Relaxed structures from a DFT study of the etch step (*O)3Si(OH) + H2O(g) + NH3(g) → (*O)2Si(OH)2 + *OH + NH3(g) (H2O breaking the Si-O back bond, with NH3 as the proton's relay) on amorphous SiO2 with 4.1 OH per nm²

They can include metastable forms, forms that only their symmetry keeps from distorting, and reference structures, such as a clean host or a free molecule. Many lattices were held, and may come from another functional. Learned potentials proposed many of the starting structures, and made any amorphous part.

A slab (14 H, 61 O and 29 Si atoms), relaxed in r2SCAN+rVV10 with the first 34 atoms held:
104
Lattice="12.0481 0 0 -0.1842 12.0409 0 0 0 27.5" pbc="T T F"
H 6.495 8.504 6
H 1.397 2.37 6.221
H 5.891 4.253 6.189
H 11.44 11.547 6.235
O 0.269 11.591 6.618
O 0.771 2.226 6.933
O 8.161 3.645 7.092
H 10.633 4.226 7.212
Si 6.606 3.958 7.436
Si 6.571 8.685 7.449
Si 0.771 0.764 7.654
O 7.192 10.182 7.743
H 2.94 4.14 7.884
Si 9.444 3.98 8.027
O 5.941 2.668 8.148
O 7.549 7.546 8.092
O 5.076 8.57 8.086
O 2.237 0.405 8.21
O 6.488 5.182 8.481
O 9.145 0.083 8.704
O 11.695 0.874 8.784
O 9.067 5.368 8.81
O 3.884 10.753 8.875
O 9.703 2.679 8.951
Si 7.654 6.183 8.968
Si 7.948 10.878 9
Si 3.326 0.06 9.347
Si 10.2 1.178 9.301
Si 4.285 9.267 9.312
O 8.806 9.659 9.647
O 2.968 8.441 9.835
O 6.863 11.426 10.101
O 5.329 9.28 10.562
O 2.308 11.819 10.685
Si 2.962 4.268 9.35
O 2.975 5.867 9.486
Si 5.352 2.513 9.645
O 4.48 1.15 9.658
O 4.335 3.709 10.004
O 1.734 3.577 10.182
O 7.35 6.428 10.545
Si 2.856 7.019 10.582
O 6.613 2.633 10.65
O 10.275 1.047 10.904
Si 9.248 9.501 11.204
O 1.439 6.793 11.337
O 10.786 9.898 11.427
O 4.155 7.031 11.568
O 11.714 3.103 11.75
Si 1.279 3.255 11.718
O 9.007 8.005 11.737
Si 7.14 11.522 11.712
O 9.036 3.145 11.898
Si 4.976 8.404 11.906
Si 10.384 2.216 12.029
Si 7.533 2.509 11.974
Si 7.683 7.105 11.97
Si 2.042 0.27 12.149
O 8.309 10.48 12.079
O 7.83 0.934 12.164
O 2.015 1.896 12.244
O 0.361 11.762 12.318
O 6.417 8.001 12.493
O 1.692 4.53 12.664
Si 11.613 10.419 12.71
O 5.906 11.246 12.732
Si 1.222 6.085 12.784
O 4.015 9.236 12.896
O 0.562 9.212 13.118
O 6.716 3.062 13.243
O 7.977 6.094 13.193
O 2.795 11.607 13.272
O 11.754 6.148 13.373
O 10.482 1.525 13.474
O 2.064 7.056 13.803
O 10.646 10.898 13.924
Si 3.436 10.293 13.978
Si 1.302 8.415 14.329
Si 5.988 11.463 14.365
Si 10.736 0.363 14.569
O 6.217 0.965 14.776
Si 6.644 2.526 14.785
Si 8.235 6.524 14.754
Si 11.296 6.576 14.897
O 9.761 7.021 14.905
O 2.377 9.474 14.914
O 4.64 10.774 14.936
H 7.424 9.786 14.974
O 7.303 10.755 15.007
H 6.409 7.751 15.07
O 7.361 7.856 15.157
O 0.076 0.789 15.297
O 0.164 7.866 15.346
O 8.106 2.703 15.48
H 8.624 11.725 15.491
O 9.504 0.367 15.63
H 8.66 1.904 15.626
O 5.526 3.366 15.587
H 8.228 4.454 15.726
O 7.802 5.336 15.747
H 5.84 4.221 15.907
O 11.427 5.333 15.923
H 0.182 4.81 15.961
H 0.34 0.304 16.082

A slab (14 H, 61 O and 29 Si atoms), relaxed in r2SCAN+rVV10 with the first 34 atoms held:
104
Lattice="12.0481 0 0 -0.1842 12.0409 0 0 0 27.5" pbc="T T F"
H 6.495 8.504 6
H 1.397 2.37 6.221
H 5.891 4.253 6.189
H 11.44 11.547 6.235
O 0.269 11.591 6.618
O 0.771 2.226 6.933
O 8.161 3.645 7.092
H 10.633 4.226 7.212
Si 6.606 3.958 7.436
Si 6.571 8.685 7.449
Si 0.771 0.764 7.654
O 7.192 10.182 7.743
H 2.94 4.14 7.884
Si 9.444 3.98 8.027
O 5.941 2.668 8.148
O 7.549 7.546 8.092
O 5.076 8.57 8.086
O 2.237 0.405 8.21
O 6.488 5.182 8.481
O 9.145 0.083 8.704
O 11.695 0.874 8.784
O 9.067 5.368 8.81
O 3.884 10.753 8.875
O 9.703 2.679 8.951
Si 7.654 6.183 8.968
Si 7.948 10.878 9
Si 3.326 0.06 9.347
Si 10.2 1.178 9.301
Si 4.285 9.267 9.312
O 8.806 9.659 9.647
O 2.968 8.441 9.835
O 6.863 11.426 10.101
O 5.329 9.28 10.562
O 2.308 11.819 10.685
Si 2.962 4.268 9.349
O 2.971 5.867 9.489
Si 5.35 2.514 9.644
O 4.479 1.151 9.658
O 4.336 3.712 10.003
O 1.736 3.568 10.176
O 7.351 6.427 10.546
O 6.611 2.633 10.648
Si 2.856 7.019 10.585
O 10.273 1.051 10.904
Si 9.248 9.501 11.205
O 1.442 6.792 11.344
O 10.785 9.895 11.433
O 4.157 7.032 11.569
O 11.712 3.109 11.742
Si 1.279 3.254 11.713
O 9.005 8.006 11.74
Si 7.141 11.523 11.711
O 9.031 3.152 11.891
Si 4.974 8.406 11.908
Si 10.381 2.226 12.025
Si 7.531 2.511 11.971
Si 7.68 7.106 11.97
Si 2.039 0.266 12.149
O 8.31 10.483 12.078
O 7.829 0.936 12.164
O 2.005 1.893 12.25
O 0.357 11.76 12.312
O 6.417 8.003 12.494
O 1.696 4.526 12.658
Si 11.611 10.42 12.716
O 5.906 11.245 12.729
Si 1.223 6.079 12.79
O 4.013 9.239 12.895
O 0.557 9.215 13.129
O 6.711 3.065 13.239
O 7.974 6.095 13.196
O 2.791 11.606 13.273
O 11.747 6.139 13.362
O 10.476 1.548 13.477
O 2.054 7.055 13.81
O 10.64 10.909 13.924
Si 3.431 10.291 13.982
Si 1.299 8.416 14.338
Si 5.985 11.461 14.362
Si 10.737 0.369 14.563
O 6.205 0.965 14.769
Si 6.624 2.525 14.777
Si 8.235 6.521 14.755
Si 11.306 6.573 14.879
O 9.764 7.01 14.908
O 2.383 9.465 14.919
O 4.641 10.769 14.935
H 7.43 9.796 14.972
O 7.303 10.762 15.009
H 6.414 7.738 15.161
O 7.369 7.852 15.176
O 0.099 0.648 15.314
O 0.151 7.869 15.349
H 0.352 1.556 15.497
O 8.079 2.71 15.489
H 8.619 11.752 15.487
O 9.488 0.408 15.605
H 8.644 1.911 15.606
O 5.494 3.359 15.571
H 8.194 4.427 15.69
O 7.817 5.331 15.754
O 11.588 5.276 15.814
H 5.794 4.213 15.903
H 11.465 5.361 16.762

A slab (14 H, 61 O and 29 Si atoms), relaxed in r2SCAN+rVV10 with the first 34 atoms held:
104
Lattice="12.0481 0 0 -0.1842 12.0409 0 0 0 27.5" pbc="T T F"
H 6.495 8.504 6
H 1.397 2.37 6.221
H 5.891 4.253 6.189
H 11.44 11.547 6.235
O 0.269 11.591 6.618
O 0.771 2.226 6.933
O 8.161 3.645 7.092
H 10.633 4.226 7.212
Si 6.606 3.958 7.436
Si 6.571 8.685 7.449
Si 0.771 0.764 7.654
O 7.192 10.182 7.743
H 2.94 4.14 7.884
Si 9.444 3.98 8.027
O 5.941 2.668 8.148
O 7.549 7.546 8.092
O 5.076 8.57 8.086
O 2.237 0.405 8.21
O 6.488 5.182 8.481
O 9.145 0.083 8.704
O 11.695 0.874 8.784
O 9.067 5.368 8.81
O 3.884 10.753 8.875
O 9.703 2.679 8.951
Si 7.654 6.183 8.968
Si 7.948 10.878 9
Si 3.326 0.06 9.347
Si 10.2 1.178 9.301
Si 4.285 9.267 9.312
O 8.806 9.659 9.647
O 2.968 8.441 9.835
O 6.863 11.426 10.101
O 5.329 9.28 10.562
O 2.308 11.819 10.685
Si 2.962 4.273 9.35
O 2.985 5.871 9.489
Si 5.35 2.512 9.643
O 4.479 1.15 9.658
O 4.329 3.705 10.007
O 1.729 3.593 10.185
O 7.348 6.422 10.547
Si 2.87 7.022 10.587
O 6.607 2.637 10.65
O 10.279 1.057 10.905
Si 9.254 9.498 11.203
O 1.453 6.788 11.346
O 10.794 9.892 11.427
O 4.167 7.035 11.574
Si 1.273 3.264 11.718
O 9.008 8 11.727
Si 7.142 11.511 11.712
O 11.706 3.124 11.752
O 9.023 3.149 11.9
Si 4.983 8.415 11.917
Si 10.377 2.231 12.026
Si 7.524 2.502 11.974
Si 7.677 7.109 11.971
Si 2.041 0.275 12.147
O 8.334 10.495 12.072
O 7.82 0.93 12.161
O 2.007 1.903 12.24
O 0.361 11.765 12.324
O 6.432 8.027 12.49
O 1.699 4.53 12.679
Si 11.612 10.42 12.712
O 5.914 11.206 12.723
Si 1.241 6.092 12.796
O 3.988 9.247 12.873
O 0.564 9.211 13.116
O 6.701 3.055 13.242
O 7.966 6.101 13.202
O 2.799 11.628 13.272
O 11.777 6.153 13.398
O 10.48 1.549 13.476
O 2.085 7.067 13.807
O 10.645 10.901 13.927
Si 3.445 10.307 13.969
Si 1.335 8.436 14.323
Si 6.015 11.387 14.366
Si 10.683 0.365 14.556
O 6.243 0.901 14.743
Si 8.296 6.573 14.735
O 9.767 7.284 14.729
Si 6.521 2.484 14.762
Si 11.255 6.714 14.849
H 4.768 3.855 14.889
O 2.38 9.506 14.912
O 4.639 10.763 14.933
O 7.237 10.535 14.986
H 7.23 8.524 15.179
H 8.039 11.054 15.225
O -0.01 0.785 15.354
O 7.201 7.567 15.351
O 0.205 7.901 15.359
O 9.365 0.285 15.507
O 5.314 3.304 15.455
O 7.897 2.618 15.618
H 8.898 1.137 15.669
H 8.163 3.56 15.708
O 8.422 5.234 15.67
O 11.176 5.508 15.949
H 0.287 0.216 16.068
H 11.932 4.937 16.106
H 9.29 5.203 16.109

A slab (14 H, 61 O and 29 Si atoms), relaxed in r2SCAN+rVV10 with the first 34 atoms held:
104
Lattice="12.0481 0 0 -0.1842 12.0409 0 0 0 27.5" pbc="T T F"
H 6.495 8.504 6
H 1.397 2.37 6.221
H 5.891 4.253 6.189
H 11.44 11.547 6.235
O 0.269 11.591 6.618
O 0.771 2.226 6.933
O 8.161 3.645 7.092
H 10.633 4.226 7.212
Si 6.606 3.958 7.436
Si 6.571 8.685 7.449
Si 0.771 0.764 7.654
O 7.192 10.182 7.743
H 2.94 4.14 7.884
Si 9.444 3.98 8.027
O 5.941 2.668 8.148
O 7.549 7.546 8.092
O 5.076 8.57 8.086
O 2.237 0.405 8.21
O 6.488 5.182 8.481
O 9.145 0.083 8.704
O 11.695 0.874 8.784
O 9.067 5.368 8.81
O 3.884 10.753 8.875
O 9.703 2.679 8.951
Si 7.654 6.183 8.968
Si 7.948 10.878 9
Si 3.326 0.06 9.347
Si 10.2 1.178 9.301
Si 4.285 9.267 9.312
O 8.806 9.659 9.647
O 2.968 8.441 9.835
O 6.863 11.426 10.101
O 5.329 9.28 10.562
O 2.308 11.819 10.685
Si 2.96 4.267 9.35
O 2.976 5.867 9.487
Si 5.351 2.513 9.646
O 4.481 1.149 9.658
O 4.331 3.707 10.004
O 1.729 3.578 10.18
O 7.351 6.429 10.545
Si 2.859 7.019 10.582
O 6.61 2.638 10.654
O 10.27 1.045 10.903
Si 9.252 9.5 11.202
O 1.44 6.795 11.335
O 10.792 9.892 11.418
O 4.156 7.032 11.57
O 11.709 3.097 11.75
Si 1.273 3.253 11.715
O 9.008 8.005 11.739
Si 7.143 11.519 11.712
O 9.033 3.141 11.909
Si 4.977 8.406 11.907
Si 10.379 2.209 12.033
Si 7.528 2.508 11.98
Si 7.682 7.107 11.971
Si 2.042 0.272 12.149
O 8.319 10.485 12.077
O 7.825 0.933 12.164
O 2.013 1.898 12.243
O 0.36 11.762 12.315
O 6.42 8.006 12.492
O 1.677 4.531 12.661
Si 11.62 10.413 12.7
O 5.913 11.235 12.736
Si 1.215 6.088 12.78
O 4.014 9.238 12.896
O 0.575 9.211 13.105
O 7.972 6.094 13.194
O 6.707 3.053 13.251
O 2.794 11.61 13.272
O 11.747 6.16 13.363
O 10.483 1.509 13.474
O 2.062 7.051 13.803
O 10.652 10.882 13.918
Si 3.436 10.295 13.977
Si 1.305 8.415 14.323
Si 5.998 11.445 14.37
Si 10.742 0.345 14.566
O 6.249 0.945 14.787
Si 6.673 2.506 14.791
Si 8.235 6.514 14.756
Si 11.291 6.587 14.888
O 9.755 7.031 14.896
O 2.378 9.474 14.912
O 4.64 10.774 14.937
H 7.41 9.75 14.98
O 7.304 10.72 15.012
H 6.397 7.695 15.199
O 7.349 7.83 15.187
O 0.081 0.772 15.295
O 0.161 7.875 15.338
O 8.154 2.685 15.444
H 8.635 11.696 15.493
O 9.513 0.34 15.63
H 8.692 1.879 15.612
O 5.577 3.334 15.635
H 8.265 4.435 15.706
O 7.828 5.311 15.743
H 5.9 4.189 15.946
O 11.422 5.343 15.912
H 0.191 4.844 15.977
H 0.338 0.293 16.086

A slab (14 H, 61 O and 29 Si atoms), relaxed in r2SCAN+rVV10 with the first 34 atoms held:
104
Lattice="12.0481 0 0 -0.1842 12.0409 0 0 0 27.5" pbc="T T F"
H 6.495 8.504 6
H 1.397 2.37 6.221
H 5.891 4.253 6.189
H 11.44 11.547 6.235
O 0.269 11.591 6.618
O 0.771 2.226 6.933
O 8.161 3.645 7.092
H 10.633 4.226 7.212
Si 6.606 3.958 7.436
Si 6.571 8.685 7.449
Si 0.771 0.764 7.654
O 7.192 10.182 7.743
H 2.94 4.14 7.884
Si 9.444 3.98 8.027
O 5.941 2.668 8.148
O 7.549 7.546 8.092
O 5.076 8.57 8.086
O 2.237 0.405 8.21
O 6.488 5.182 8.481
O 9.145 0.083 8.704
O 11.695 0.874 8.784
O 9.067 5.368 8.81
O 3.884 10.753 8.875
O 9.703 2.679 8.951
Si 7.654 6.183 8.968
Si 7.948 10.878 9
Si 3.326 0.06 9.347
Si 10.2 1.178 9.301
Si 4.285 9.267 9.312
O 8.806 9.659 9.647
O 2.968 8.441 9.835
O 6.863 11.426 10.101
O 5.329 9.28 10.562
O 2.308 11.819 10.685
Si 2.963 4.271 9.351
O 2.985 5.869 9.492
Si 5.351 2.513 9.645
O 4.481 1.15 9.66
O 4.333 3.707 10.007
O 1.734 3.58 10.184
O 7.356 6.43 10.545
Si 2.868 7.021 10.589
O 6.608 2.641 10.657
O 10.275 1.045 10.903
Si 9.258 9.501 11.199
O 1.451 6.787 11.343
O 10.802 9.893 11.399
O 4.168 7.036 11.575
Si 1.281 3.254 11.72
O 9.02 8.006 11.736
Si 7.142 11.511 11.712
O 11.717 3.096 11.755
O 9.041 3.139 11.906
Si 4.986 8.413 11.917
Si 10.389 2.207 12.034
Si 7.54 2.501 11.969
Si 7.686 7.116 11.969
Si 2.042 0.269 12.149
O 8.333 10.493 12.072
O 7.826 0.929 12.161
O 2.022 1.898 12.247
O 0.357 11.765 12.312
O 6.439 8.034 12.481
O 1.696 4.526 12.67
Si 11.626 10.405 12.685
O 5.908 11.232 12.727
Si 1.218 6.082 12.788
O 4.002 9.244 12.885
O 0.585 9.205 13.084
O 7.969 6.107 13.193
O 6.735 3.055 13.254
O 2.788 11.613 13.276
O 11.746 6.156 13.36
O 10.485 1.508 13.478
O 2.059 7.046 13.816
O 10.65 10.858 13.902
Si 3.435 10.294 13.977
Si 1.306 8.42 14.315
Si 6.004 11.415 14.368
Si 10.724 0.318 14.545
O 6.23 0.935 14.762
Si 6.647 2.487 14.777
Si 8.207 6.534 14.76
Si 11.31 6.579 14.892
O 9.76 6.948 14.906
O 2.367 9.482 14.911
O 4.629 10.784 14.935
O 7.24 10.58 14.982
H 7.32 8.641 15.091
H 4.772 3.651 15.154
H 8.048 11.092 15.223
O 0.061 0.71 15.304
O 7.232 7.693 15.286
O 0.151 7.894 15.329
O 9.44 0.228 15.542
O 8.072 2.545 15.563
O 5.596 3.424 15.594
H 8.99 1.09 15.703
H 8.394 3.458 15.701
O 7.937 5.221 15.694
O 11.568 5.349 15.914
H 7.025 5.095 15.988
H 0.326 0.17 16.052
H 0.301 5.36 16.469

A slab (14 H, 61 O and 29 Si atoms), relaxed in r2SCAN+rVV10 with the first 34 atoms held:
104
Lattice="12.0481 0 0 -0.1842 12.0409 0 0 0 27.5" pbc="T T F"
H 6.495 8.504 6
H 1.397 2.37 6.221
H 5.891 4.253 6.189
H 11.44 11.547 6.235
O 0.269 11.591 6.618
O 0.771 2.226 6.933
O 8.161 3.645 7.092
H 10.633 4.226 7.212
Si 6.606 3.958 7.436
Si 6.571 8.685 7.449
Si 0.771 0.764 7.654
O 7.192 10.182 7.743
H 2.94 4.14 7.884
Si 9.444 3.98 8.027
O 5.941 2.668 8.148
O 7.549 7.546 8.092
O 5.076 8.57 8.086
O 2.237 0.405 8.21
O 6.488 5.182 8.481
O 9.145 0.083 8.704
O 11.695 0.874 8.784
O 9.067 5.368 8.81
O 3.884 10.753 8.875
O 9.703 2.679 8.951
Si 7.654 6.183 8.968
Si 7.948 10.878 9
Si 3.326 0.06 9.347
Si 10.2 1.178 9.301
Si 4.285 9.267 9.312
O 8.806 9.659 9.647
O 2.968 8.441 9.835
O 6.863 11.426 10.101
O 5.329 9.28 10.562
O 2.308 11.819 10.685
Si 2.96 4.274 9.349
O 2.984 5.872 9.488
Si 5.348 2.513 9.644
O 4.48 1.149 9.658
O 4.328 3.706 10.004
O 1.726 3.594 10.184
O 7.349 6.422 10.547
Si 2.871 7.022 10.587
O 6.604 2.637 10.655
O 10.275 1.056 10.905
Si 9.254 9.497 11.202
O 1.454 6.792 11.345
O 10.795 9.891 11.425
O 4.169 7.036 11.572
O 11.702 3.123 11.749
Si 1.27 3.267 11.717
O 9.009 7.999 11.727
Si 7.143 11.51 11.711
O 9.019 3.149 11.904
Si 4.984 8.413 11.917
Si 10.374 2.231 12.024
Si 7.521 2.499 11.977
Si 7.677 7.109 11.971
Si 2.04 0.278 12.145
O 8.334 10.494 12.073
O 7.822 0.928 12.161
O 2 1.904 12.237
O 0.359 11.767 12.322
O 6.434 8.028 12.491
O 1.685 4.532 12.677
Si 11.614 10.42 12.708
O 5.916 11.209 12.726
Si 1.243 6.094 12.795
O 3.993 9.25 12.875
O 0.567 9.214 13.113
O 7.972 6.101 13.202
O 6.702 3.043 13.252
O 2.796 11.629 13.272
O 11.775 6.162 13.392
O 10.478 1.55 13.477
O 2.082 7.07 13.809
O 10.647 10.899 13.924
Si 3.444 10.309 13.967
Si 1.335 8.438 14.321
Si 6.02 11.379 14.367
Si 10.683 0.362 14.551
Si 8.297 6.569 14.736
O 9.765 7.288 14.738
O 6.269 0.889 14.764
Si 6.539 2.476 14.765
Si 11.256 6.719 14.842
O 2.38 9.509 14.913
O 4.637 10.771 14.934
O 7.233 10.513 14.99
H 7.218 8.508 15.182
H 8.039 11.026 15.22
O -0.013 0.783 15.356
O 5.311 3.325 15.384
O 7.201 7.553 15.366
O 0.201 7.908 15.357
O 9.367 0.278 15.505
O 7.922 2.622 15.618
H 8.903 1.131 15.664
H 8.199 3.566 15.674
O 8.439 5.229 15.671
O 11.186 5.502 15.936
H 11.899 4.86 15.983
H 0.286 0.2 16.057
H 9.325 5.194 16.075
H 5.192 3.312 16.336

A slab (14 H, 61 O and 29 Si atoms), relaxed in r2SCAN+rVV10 with the first 34 atoms held:
104
Lattice="12.0481 0 0 -0.1842 12.0409 0 0 0 27.5" pbc="T T F"
H 6.495 8.504 6
H 1.397 2.37 6.221
H 5.891 4.253 6.189
H 11.44 11.547 6.236
O 0.269 11.59 6.618
O 0.771 2.226 6.933
O 8.161 3.645 7.092
H 10.634 4.226 7.212
Si 6.606 3.958 7.436
Si 6.571 8.685 7.449
Si 0.771 0.764 7.654
O 7.192 10.182 7.744
H 2.94 4.14 7.884
Si 9.444 3.98 8.027
O 5.941 2.668 8.148
O 7.549 7.546 8.092
O 5.076 8.57 8.086
O 2.237 0.405 8.21
O 6.488 5.182 8.481
O 9.145 0.083 8.704
O 11.695 0.874 8.784
O 9.067 5.368 8.81
O 3.884 10.753 8.875
O 9.703 2.679 8.951
Si 7.654 6.183 8.968
Si 7.948 10.878 9
Si 3.326 0.06 9.346
Si 10.2 1.178 9.301
Si 4.285 9.267 9.312
O 8.806 9.659 9.647
O 2.968 8.441 9.835
O 6.863 11.426 10.101
O 5.329 9.28 10.562
O 2.308 11.819 10.685
Si 2.961 4.273 9.35
O 2.98 5.871 9.492
Si 5.349 2.513 9.644
O 4.479 1.15 9.659
O 4.329 3.707 10.007
O 1.728 3.59 10.185
O 7.348 6.421 10.547
O 6.608 2.637 10.649
Si 2.868 7.022 10.589
O 10.28 1.058 10.905
Si 9.255 9.498 11.203
O 1.452 6.791 11.351
O 10.795 9.891 11.43
O 4.167 7.035 11.575
Si 1.274 3.264 11.719
O 9.008 8 11.727
Si 7.143 11.512 11.712
O 11.708 3.125 11.753
O 9.025 3.15 11.899
Si 4.983 8.415 11.917
Si 10.379 2.231 12.026
Si 7.527 2.502 11.971
Si 7.677 7.109 11.971
Si 2.042 0.274 12.148
O 8.334 10.495 12.072
O 7.823 0.93 12.159
O 2.007 1.903 12.241
O 0.362 11.764 12.327
O 6.432 8.027 12.49
O 1.702 4.53 12.678
Si 11.612 10.42 12.716
O 5.915 11.211 12.724
Si 1.244 6.091 12.802
O 3.991 9.249 12.874
O 0.561 9.21 13.122
O 6.703 3.054 13.24
O 7.965 6.102 13.203
O 2.801 11.629 13.272
O 11.782 6.149 13.411
O 10.482 1.549 13.475
O 2.088 7.067 13.812
O 10.643 10.903 13.928
Si 3.448 10.309 13.97
Si 1.338 8.436 14.327
Si 6.018 11.39 14.366
Si 10.683 0.367 14.558
O 6.249 0.903 14.748
Si 8.298 6.581 14.734
O 9.771 7.286 14.725
Si 6.529 2.487 14.762
H 4.776 3.845 14.872
Si 11.258 6.716 14.858
O 2.384 9.507 14.914
O 4.643 10.766 14.934
O 7.24 10.536 14.986
H 7.238 8.539 15.17
H 8.04 11.055 15.226
O 7.209 7.583 15.349
O -0.011 0.785 15.357
O 0.212 7.901 15.367
O 9.366 0.289 15.51
O 5.327 3.316 15.453
O 7.907 2.624 15.614
H 8.903 1.143 15.671
H 8.172 3.567 15.7
O 8.417 5.244 15.673
O 11.165 5.52 15.968
H 0.257 0.241 16.101
H 9.277 5.218 16.127
H 11.942 5.011 16.21

A slab (14 H, 61 O and 29 Si atoms), relaxed in r2SCAN+rVV10 with the first 34 atoms held:
104
Lattice="12.0481 0 0 -0.1842 12.0409 0 0 0 27.5" pbc="T T F"
H 6.495 8.504 6
H 1.397 2.37 6.221
H 5.891 4.253 6.189
H 11.44 11.547 6.235
O 0.269 11.591 6.618
O 0.771 2.226 6.933
O 8.161 3.645 7.092
H 10.633 4.226 7.212
Si 6.606 3.958 7.436
Si 6.571 8.685 7.449
Si 0.771 0.764 7.654
O 7.192 10.182 7.743
H 2.94 4.14 7.884
Si 9.444 3.98 8.027
O 5.941 2.668 8.148
O 7.549 7.546 8.092
O 5.076 8.57 8.086
O 2.237 0.405 8.21
O 6.488 5.182 8.481
O 9.145 0.083 8.704
O 11.695 0.874 8.784
O 9.067 5.368 8.81
O 3.884 10.753 8.875
O 9.703 2.679 8.951
Si 7.654 6.183 8.968
Si 7.948 10.878 9
Si 3.326 0.06 9.347
Si 10.2 1.178 9.301
Si 4.285 9.267 9.312
O 8.806 9.659 9.647
O 2.968 8.441 9.835
O 6.863 11.426 10.101
O 5.329 9.28 10.562
O 2.308 11.819 10.685
Si 3.031 4.29 9.325
O 2.998 5.886 9.438
O 4.471 1.17 9.665
Si 5.375 2.516 9.678
O 4.41 3.764 9.99
O 1.843 3.552 10.145
O 7.327 6.397 10.548
Si 2.837 7.01 10.556
O 10.339 1.074 10.901
O 6.523 2.615 10.854
Si 9.172 9.476 11.224
O 1.391 6.77 11.251
O 11.745 3.263 11.492
O 10.657 9.993 11.513
O 4.128 7.002 11.553
Si 1.312 3.289 11.654
O 8.985 7.959 11.714
Si 7.083 11.483 11.711
O 9.07 3.166 11.771
Si 10.484 2.35 11.893
Si 4.926 8.39 11.893
Si 7.641 2.426 12.023
Si 7.63 7.101 11.968
Si 2.001 0.258 12.145
O 7.949 0.848 12.085
O 8.133 10.341 12.11
O 1.943 1.894 12.232
O 0.327 11.75 12.355
O 6.373 8.01 12.468
O 1.688 4.556 12.622
Si 1.149 6.1 12.717
O 5.776 11.362 12.659
O 3.894 9.226 12.805
Si 11.427 10.542 12.819
O 11.678 6.135 13.295
O 7.892 6.154 13.252
O 2.737 11.586 13.278
O 10.793 1.822 13.377
O 0.207 9.273 13.371
O 7.23 2.792 13.568
O 1.948 7.136 13.693
Si 3.319 10.216 13.948
O 10.397 11.216 13.899
H 5.74 1.7 14.063
Si 5.739 11.501 14.305
Si 1.141 8.393 14.375
Si 10.43 0.691 14.47
O 5.528 0.99 14.686
Si 8.148 6.767 14.752
O 8.868 1.03 14.862
Si 11.242 6.465 14.86
O 9.734 7.016 14.869
O 2.252 9.441 14.891
O 4.555 10.595 14.897
Si 8.083 2.482 14.973
H 7.434 8.985 14.975
O 7.091 10.927 14.98
H 7.818 11.573 15.047
O 7.297 8.05 15.188
O 9.238 3.586 15.262
O 0.147 7.672 15.429
H 10.857 4.421 15.592
O 11.413 0.78 15.746
H 8.775 4.365 15.663
O 11.453 5.164 15.787
O 7.69 5.585 15.791
H 6.282 1.986 16.131
H 11.503 1.62 16.203
O 7.084 2.518 16.234
H 7.212 5.848 16.582
